Relaxed surfaces of Ge3Pt17Ag4 (P-1)

Miller indices refer to the conventional cell with roughly a = 5.6 Å, b = 5.5 Å, c = 28.1 Å, alpha = 90.2°, beta = 89.5°, gamma = 120.3°. A slab's termination, or an adsorbate's site, needn't be the most stable one. Unless it was free, the lattice is the bulk crystal's, which may come from another functional.

A (001) slab (8 Ag, 6 Ge and 34 Pt atoms), relaxed in RPBE:
48
Lattice="5.6345 0 0 -2.7817 4.8872 0 0 0 40.3208" pbc="T T F"
Ag 1.408 0.63 7.19
Ag 4.213 0.633 7.21
Ag 2.828 3.066 7.189
Ag 0.008 3.072 7.259
Pt 1.432 2.249 9.631
Pt 0.026 4.705 9.648
Pt 2.854 4.694 9.598
Pt 4.229 2.252 9.656
Pt 0.015 1.418 11.965
Pt 2.867 1.445 12.013
Pt -1.353 3.89 12.048
Pt 1.475 3.866 11.994
Ge 0.146 3.047 14.082
Pt 1.359 0.861 14.298
Pt 4.259 0.305 14.424
Pt 3.281 2.942 14.526
Pt -0.29 4.299 16.442
Ge 2.836 4.366 16.61
Pt 1.575 2.121 16.776
Pt 4.414 1.651 16.883
Pt 1.372 4.139 18.793
Ge 2.864 1.38 18.938
Pt -1.437 3.66 18.964
Pt 0.345 1.435 19.265
Pt 2.455 2.732 21.056
Pt 4.237 0.507 21.357
Ge -0.063 2.787 21.383
Pt 1.428 0.028 21.528
Pt 4.021 2.516 23.438
Pt 1.226 2.046 23.544
Ge 2.817 4.688 23.711
Pt 0.309 4.756 23.879
Pt -0.481 1.226 25.794
Pt -1.458 3.862 25.897
Pt 1.441 3.306 26.023
Ge 2.654 1.12 26.239
Pt 1.325 0.301 28.327
Pt 4.153 0.277 28.273
Pt -0.067 2.722 28.308
Pt 2.785 2.749 28.356
Pt 1.368 1.918 30.69
Pt 4.205 1.915 30.665
Pt -0.008 4.349 30.673
Pt 2.799 4.36 30.723
Ag -0.027 1.101 33.131
Ag 2.793 1.095 33.062
Ag -1.413 3.534 33.111
Ag 1.392 3.537 33.13

A (001) slab with O added as an adsorbate (8 Ag, 6 Ge, 1 O and 34 Pt atoms), relaxed in RPBE with the first 40 atoms held:
49
Lattice="-2.7817 4.8872 0 -5.6345 0 0 0 0 40.3208" pbc="T T F"
Ag -4.226 0.63 5.94
Ag -2.807 3.066 5.939
Ag -1.421 0.633 5.96
Ag -5.627 3.072 6.009
Pt -2.781 4.694 8.348
Pt -4.202 2.249 8.381
Pt -1.405 2.252 8.406
Pt -5.608 4.705 8.398
Pt -5.619 1.418 10.715
Pt -4.159 3.866 10.744
Pt -2.768 1.445 10.763
Pt -6.987 3.89 10.798
Ge -5.488 3.047 12.832
Pt -4.276 0.861 13.048
Pt -1.376 0.305 13.174
Pt -2.353 2.942 13.276
Pt -5.925 4.299 15.192
Ge -2.799 4.366 15.36
Pt -4.06 2.121 15.526
Pt -1.221 1.651 15.633
Pt -4.263 4.139 17.543
Ge -2.771 1.38 17.688
Pt -7.072 3.66 17.714
Pt -5.289 1.435 18.015
Pt -3.179 2.732 19.806
Pt -1.397 0.507 20.107
Ge -5.698 2.787 20.133
Pt -4.206 0.028 20.278
Pt -1.614 2.516 22.188
Pt -4.409 2.046 22.294
Ge -2.817 4.688 22.461
Pt -5.326 4.756 22.629
Pt -6.116 1.226 24.544
Pt -7.093 3.862 24.647
Pt -4.193 3.306 24.773
Ge -2.981 1.12 24.989
Pt -1.481 0.277 27.023
Pt -4.31 0.301 27.077
Pt -5.701 2.722 27.058
Pt -2.849 2.749 27.106
Pt -4.265 1.901 29.412
Pt -1.422 1.894 29.387
Pt -5.633 4.329 29.393
Pt -2.826 4.336 29.561
Ag -2.838 1.07 31.733
Ag -5.657 1.046 31.909
Ag -7.069 3.524 31.901
Ag -4.211 3.529 31.927
O -5.653 2.689 33.286

A (001) slab with O added as an adsorbate (8 Ag, 6 Ge, 1 O and 34 Pt atoms), relaxed in RPBE with the first 40 atoms held:
49
Lattice="-2.7817 4.8872 0 -5.6345 0 0 0 0 40.3208" pbc="T T F"
Ag -4.226 0.63 5.94
Ag -2.807 3.066 5.939
Ag -1.421 0.633 5.96
Ag -5.627 3.072 6.009
Pt -2.781 4.694 8.348
Pt -4.202 2.249 8.381
Pt -1.405 2.252 8.406
Pt -5.608 4.705 8.398
Pt -5.619 1.418 10.715
Pt -4.159 3.866 10.744
Pt -2.768 1.445 10.763
Pt -6.987 3.89 10.798
Ge -5.488 3.047 12.832
Pt -4.276 0.861 13.048
Pt -1.376 0.305 13.174
Pt -2.353 2.942 13.276
Pt -5.925 4.299 15.192
Ge -2.799 4.366 15.36
Pt -4.06 2.121 15.526
Pt -1.221 1.651 15.633
Pt -4.263 4.139 17.543
Ge -2.771 1.38 17.688
Pt -7.072 3.66 17.714
Pt -5.289 1.435 18.015
Pt -3.179 2.732 19.806
Pt -1.397 0.507 20.107
Ge -5.698 2.787 20.133
Pt -4.206 0.028 20.278
Pt -1.614 2.516 22.188
Pt -4.409 2.046 22.294
Ge -2.817 4.688 22.461
Pt -5.326 4.756 22.629
Pt -6.116 1.226 24.544
Pt -7.093 3.862 24.647
Pt -4.193 3.306 24.773
Ge -2.981 1.12 24.989
Pt -1.481 0.277 27.023
Pt -4.31 0.301 27.077
Pt -5.701 2.722 27.058
Pt -2.849 2.749 27.106
Pt -1.44 1.909 29.375
Pt -5.655 4.353 29.434
Pt -4.271 1.913 29.453
Pt -2.83 4.368 29.491
Ag -2.842 1.093 31.833
Ag -5.644 1.092 31.925
Ag -4.237 3.54 31.873
Ag -7.046 3.557 31.896
O -1.462 1.912 33.308

A (001) slab with O2H added as an adsorbate (8 Ag, 6 Ge, 1 H, 2 O and 34 Pt atoms), relaxed in RPBE with the first 40 atoms held:
51
Lattice="-2.7817 4.8872 0 -5.6345 0 0 0 0 40.3208" pbc="T T F"
Ag -4.226 0.63 5.94
Ag -2.807 3.066 5.939
Ag -1.421 0.633 5.96
Ag -5.627 3.072 6.009
Pt -2.781 4.694 8.348
Pt -4.202 2.249 8.381
Pt -1.405 2.252 8.406
Pt -5.608 4.705 8.398
Pt -5.619 1.418 10.715
Pt -4.159 3.866 10.744
Pt -2.768 1.445 10.763
Pt -6.987 3.89 10.798
Ge -5.488 3.047 12.832
Pt -4.276 0.861 13.048
Pt -1.376 0.305 13.174
Pt -2.353 2.942 13.276
Pt -5.925 4.299 15.192
Ge -2.799 4.366 15.36
Pt -4.06 2.121 15.526
Pt -1.221 1.651 15.633
Pt -4.263 4.139 17.543
Ge -2.771 1.38 17.688
Pt -7.072 3.66 17.714
Pt -5.289 1.435 18.015
Pt -3.179 2.732 19.806
Pt -1.397 0.507 20.107
Ge -5.698 2.787 20.133
Pt -4.206 0.028 20.278
Pt -1.614 2.516 22.188
Pt -4.409 2.046 22.294
Ge -2.817 4.688 22.461
Pt -5.326 4.756 22.629
Pt -6.116 1.226 24.544
Pt -7.093 3.862 24.647
Pt -4.193 3.306 24.773
Ge -2.981 1.12 24.989
Pt -1.481 0.277 27.023
Pt -4.31 0.301 27.077
Pt -5.701 2.722 27.058
Pt -2.849 2.749 27.106
Pt -4.285 1.909 29.43
Pt -1.441 1.888 29.391
Pt -5.656 4.319 29.413
Pt -2.836 4.344 29.52
Ag -2.886 1.043 31.727
Ag -5.697 1.04 31.91
Ag -7.088 3.486 31.893
Ag -4.255 3.505 31.878
O -6.298 2.3 33.79
O -5.03 2.915 34.285
H -5.387 3.659 34.81
